Relaxed structures: P4/nmm ThOS(001) on Pm-3m BaSnO3(100)

1 cell of ThOS(001) on 1 of BaSnO3(100), with [010] along [010]; the film is strained by +3.9% and +3.9% in the plane and −3.9% along its normal. The learned potential PET-MAD placed the film on the substrate, for up to three pairs of terminations. DFT then relaxed up to 6 Å on each side of the interface, with the rest of the substrate held and the rest of the film rigid, and the same atoms of each slab alone.

The interface (5 Ba, 23 O, 8 S, 5 Sn and 8 Th atoms), relaxed in r2SCAN+rVV10:
49
Lattice="4.1233 0 0 0 4.1233 0 0 0 60.48" pbc="T T F"
O 2.059 2.06 7.899
Ba 0.001 4.122 8.023
Sn 2.061 2.059 9.938
O 0 2.06 9.959
O 2.062 4.122 9.959
O 2.061 2.062 12.008
Ba 4.121 4.12 12.037
O 2.062 0 14.072
O 0 2.062 14.072
Sn 2.062 2.062 14.072
Ba 0 0 16.133
O 2.062 2.062 16.133
O 2.062 0 18.195
O 0 2.062 18.195
Sn 2.062 2.062 18.195
Ba 0 0 20.256
O 2.062 2.062 20.256
O 0 2.057 22.342
Sn 2.062 2.059 22.315
O 2.062 4.12 22.277
Ba 0 0.003 24.357
O 2.062 2.054 24.381
O 2.062 4.093 26.054
Sn 2.062 2.032 26.449
O 0.001 1.734 26.994
S 2.061 3.116 28.759
Th 0 1.171 29.605
O 2.062 1.058 30.888
O 0 3.145 30.919
Th 2.062 3.153 32.175
S 0.001 1.084 33.211
S 2.063 3.144 35.053
Th 0.001 1.081 36.097
O 2.062 1.082 37.377
O 0 3.142 37.374
Th 2.063 3.143 38.652
S 0.001 1.084 39.698
S 2.063 3.144 41.54
Th 0.001 1.081 42.584
O 2.062 1.082 43.865
O 0 3.142 43.862
Th 2.063 3.143 45.14
S 0.001 1.084 46.186
S 2.063 3.144 48.028
Th 4.12 1.081 49.071
O 2.06 1.08 50.328
O 0 3.144 50.326
Th 2.057 3.14 51.564
S 4.111 1.089 52.641

The strained slab of P4/nmm ThOS(001) alone (8 O, 8 S and 8 Th atoms), relaxed in r2SCAN+rVV10:
24
Lattice="4.1233 0 0 0 4.1233 0 0 0 38.4" pbc="T T F"
S 2.065 3.211 7.128
Th 0.006 1.146 8.225
O 2.068 1.147 9.496
O 0.005 3.209 9.496
Th 2.067 3.208 10.758
S 0.006 1.147 11.793
S 2.069 3.208 13.635
Th 0.007 1.144 14.679
O 2.068 1.145 15.96
O 0.006 3.206 15.957
Th 2.068 3.206 17.235
S 0.006 1.147 18.281
S 2.069 3.208 20.123
Th 0.007 1.144 21.167
O 2.068 1.145 22.447
O 0.006 3.206 22.444
Th 2.068 3.206 23.722
S 0.006 1.147 24.768
S 2.069 3.208 26.61
Th 0.002 1.144 27.653
O 2.066 1.144 28.91
O 0.006 3.207 28.909
Th 2.063 3.204 30.146
S 4.117 1.152 31.224

The interface (5 Ba, 23 O, 8 S, 5 Sn and 8 Th atoms), relaxed in r2SCAN+rVV10:
49
Lattice="4.1233 0 0 0 4.1233 0 0 0 60.48" pbc="T T F"
Sn 2.06 2.06 7.513
O 4.122 2.059 7.495
O 2.064 4.122 7.495
O 2.062 2.061 9.54
Ba 4.122 4.12 9.486
O 0.001 2.061 11.596
Sn 2.062 2.06 11.602
O 2.064 4.122 11.596
Ba 0 0 13.656
O 2.062 2.062 13.656
O 2.062 0 15.718
O 0 2.062 15.718
Sn 2.062 2.062 15.718
Ba 0 0 17.779
O 2.062 2.062 17.779
O 2.062 0 19.841
O 0 2.062 19.841
Sn 2.062 2.062 19.841
Ba 0 0 21.877
O 2.061 2.062 21.903
O 2.061 0.001 23.937
O 4.123 2.063 23.937
Sn 2.061 2.063 23.984
Ba 4.122 0.002 25.845
O 2.061 2.064 26.047
S 4.119 0.014 28.953
Th 2.056 2.075 29.934
O 2.057 0.014 31.212
O 4.119 2.075 31.212
Th 4.119 0.013 32.474
S 2.057 2.076 33.514
S 4.12 0.013 35.356
Th 2.057 2.073 36.4
O 2.057 0.011 37.677
O 4.119 2.074 37.681
Th 4.119 0.012 38.955
S 2.057 2.076 40.002
S 4.12 0.013 41.843
Th 2.057 2.073 42.887
O 2.057 0.011 44.165
O 4.119 2.074 44.168
Th 4.119 0.012 45.443
S 2.057 2.076 46.489
S 4.12 0.013 48.331
Th 2.053 2.073 49.374
O 2.057 0.013 50.63
O 4.116 2.072 50.631
Th 4.113 0.009 51.867
S 2.044 2.081 52.944
